Relaxed surfaces of ScZr3N4 (Pm-3m)

Miller indices refer to the conventional cell with roughly a = 4.6 Å. A slab's termination, or an adsorbate's site, needn't be the most stable one. Unless it was free, the lattice is the bulk crystal's, which may come from another functional.

A (311) slab (32 N, 8 Sc and 24 Zr atoms), relaxed in r2SCAN with the first 20 atoms held:
64
Lattice="6.4528 0 0 3.2264 10.7008 0 0 0 26.0059" pbc="T T F"
N 0 0 11.627
N 3.226 0 11.627
N 1.613 5.35 11.627
N 4.84 5.35 11.627
Zr 3.226 3.891 12.315
Sc 6.453 3.891 12.315
Zr 4.84 9.242 12.315
Zr 8.066 9.242 12.315
N 1.613 2.432 13.003
N 4.84 2.432 13.003
N 3.226 7.782 13.003
N 6.453 7.782 13.003
Sc 3.226 0.973 13.691
Zr 6.453 0.973 13.691
Zr 4.84 6.323 13.691
Zr 8.066 6.323 13.691
N 3.226 4.864 14.379
N 6.453 4.864 14.379
N 4.84 10.214 14.379
N 8.066 10.214 14.379
N 4.824 3.151 7.723
N 3.218 8.523 7.696
Zr 3.31 1.944 8.283
Sc 6.402 1.956 8.261
Zr 4.774 7.316 8.308
Zr 8.125 7.318 8.306
N 1.599 0.516 8.934
N 4.823 0.523 8.947
N 6.46 5.843 8.878
N 3.215 5.883 8.94
Zr 4.867 4.388 9.398
Zr 3.24 9.78 9.407
Zr 1.587 4.461 9.584
Sc 6.435 9.804 9.583
N 3.236 2.911 10.217
N 6.443 2.933 10.242
N 4.82 8.281 10.219
N 8.071 8.268 10.221
Zr 1.599 1.47 10.975
Zr 4.846 1.476 10.993
Sc 3.234 6.82 10.978
Zr 6.435 6.816 10.975
Zr 1.606 3.386 15.022
Zr 4.848 3.392 15.037
Sc 3.238 8.747 15.039
Zr 6.441 8.741 15.018
N 3.222 1.934 15.757
N 6.471 1.936 15.81
N 4.843 7.281 15.776
N 8.057 7.293 15.771
Zr 4.856 0.403 16.419
Zr 3.243 5.727 16.434
Zr 1.612 0.48 16.616
Sc 6.44 5.806 16.596
N 1.623 4.343 17.07
N 4.812 4.352 17.091
N 3.218 9.708 17.091
N 6.469 9.702 17.084
Sc 3.185 2.913 17.749
Zr 6.546 2.925 17.728
Zr 4.908 8.229 17.701
Zr 8.011 8.223 17.706
N 1.613 1.712 18.287
N 6.458 7.074 18.322

A (210) slab (20 N, 5 Sc and 15 Zr atoms), relaxed in r2SCAN with the first 16 atoms held:
40
Lattice="4.5628 0 0 0 10.2028 0 0 0 24.1825" pbc="T T F"
N 0 4.081 10.561
Zr 2.281 4.081 10.561
Zr 0 9.183 10.561
N 2.281 9.183 10.561
Sc 0 2.041 11.581
N 2.281 2.041 11.581
N 0 7.142 11.581
Zr 2.281 7.142 11.581
N 0 0 12.601
Zr 2.281 0 12.601
Zr 0 5.101 12.601
N 2.281 5.101 12.601
N 0 3.061 13.622
Zr 2.281 3.061 13.622
Sc 0 8.162 13.622
N 2.281 8.162 13.622
N 0 4.994 7.526
Zr 2.281 5.004 7.637
Sc 0 10.066 7.605
N 2.281 10.068 7.599
N 2.281 3.116 8.492
N 0 8.233 8.525
Zr 0 3.153 8.622
Zr 2.281 8.224 8.597
Zr 2.281 1.085 9.414
Sc 0 6.179 9.445
N 0 0.991 9.473
N 2.281 6.107 9.518
N 2.281 1.055 14.651
N 0 6.131 14.697
Zr 0 0.973 14.752
Zr 2.281 6.071 14.76
Sc 0 4.021 15.583
N 2.281 4.021 15.636
N 0 9.114 15.644
Zr 2.281 9.132 15.578
Zr 2.281 2.158 16.544
Zr 0 7.274 16.538
N 0 2.191 16.64
N 2.281 7.266 16.671
